Relaxed crystal structures

Fe2CoNi8 (C2/m), relaxed in r2SCAN:
{"group": "C2/m", "cell": {"a": 12.628, "b": 3.493, "c": 5.555, "beta": 105.41}, "sites": [["Fe", "4i", 0.3644, 0, 0.819], ["Co", "2a", 0, 0, 0], ["Ni", "4i", 0.0899, 0, 0.4533], ["Ni", "4i", 0.1816, 0, 0.906], ["Ni", "4i", 0.2723, 0, 0.3637], ["Ni", "4i", 0.4542, 0, 0.2728]]}

Fe3CoNi2 (P-3m1), relaxed in r2SCAN:
{"group": "P-3m1", "cell": {"a": 4.005, "c": 4.937}, "sites": [["Co", "1a", 0, 0, 0], ["Ni", "2d", "1/3", "2/3", 0.3502], ["Fe", "1b", 0, 0, 0.5], ["Fe", "2d", "1/3", "2/3", 0.8433]]}

FeCo4Ni3 (R-3m), relaxed in r2SCAN:
{"group": "R-3m", "cell": {"a": 4.93, "c": 12.279}, "sites": [["Fe", "3a", 0, 0, 0], ["Ni", "9e", 0.5, 0, 0], ["Co", "3b", 0, 0, 0.5], ["Co", "9d", 0.5, 0, 0.5]]}

FeCo3Ni2 (P-62m), relaxed in r2SCAN:
{"group": "P-62m", "cell": {"a": 4.3, "c": 4.032}, "sites": [["Fe", "1a", 0, 0, 0], ["Ni", "2c", "1/3", "2/3", 0], ["Co", "3g", 0.3416, 0, 0.5]]}

FeNi2Pt (P4/mmm), relaxed in r2SCAN:
{"group": "P4/mmm", "cell": {"a": 3.658, "c": 3.66}, "sites": [["Fe", "1a", 0, 0, 0], ["Pt", "1c", 0.5, 0.5, 0], ["Ni", "2e", 0, 0.5, 0.5]]}

Fe3CoNi4 (P4/mmm), relaxed in r2SCAN:
{"group": "P4/mmm", "cell": {"a": 3.519, "c": 7.101}, "sites": [["Co", "1a", 0, 0, 0], ["Fe", "1c", 0.5, 0.5, 0], ["Fe", "1b", 0, 0, 0.5], ["Fe", "1d", 0.5, 0.5, 0.5], ["Ni", "4i", 0, 0.5, 0.2479]]}

FeNi2Pd (P4/mmm), relaxed in r2SCAN:
{"group": "P4/mmm", "cell": {"a": 3.66, "c": 3.612}, "sites": [["Fe", "1a", 0, 0, 0], ["Pd", "1c", 0.5, 0.5, 0], ["Ni", "2e", 0, 0.5, 0.5]]}
